Relaxed crystal structures

KErTe2 (R-3m), relaxed in PBE:
{"group": "R-3m", "cell": {"a": 4.465, "c": 24.713}, "sites": [["K", "3a", 0, 0, 0], ["Er", "3b", 0, 0, 0.5], ["Te", "6c", 0, 0, 0.2355]]}

Cs2NaAu (R-3m), relaxed in PBE:
{"group": "R-3m", "cell": {"a": 5.133, "c": 32.708}, "sites": [["Na", "3a", 0, 0, 0], ["Au", "3b", 0, 0, 0.5], ["Cs", "6c", 0, 0, 0.2303]]}

Cs2AgAu (R-3m), relaxed in PBE:
{"group": "R-3m", "cell": {"a": 5.354, "c": 26.296}, "sites": [["Ag", "3a", 0, 0, 0], ["Au", "3b", 0, 0, 0.5], ["Cs", "6c", 0, 0, 0.246]]}
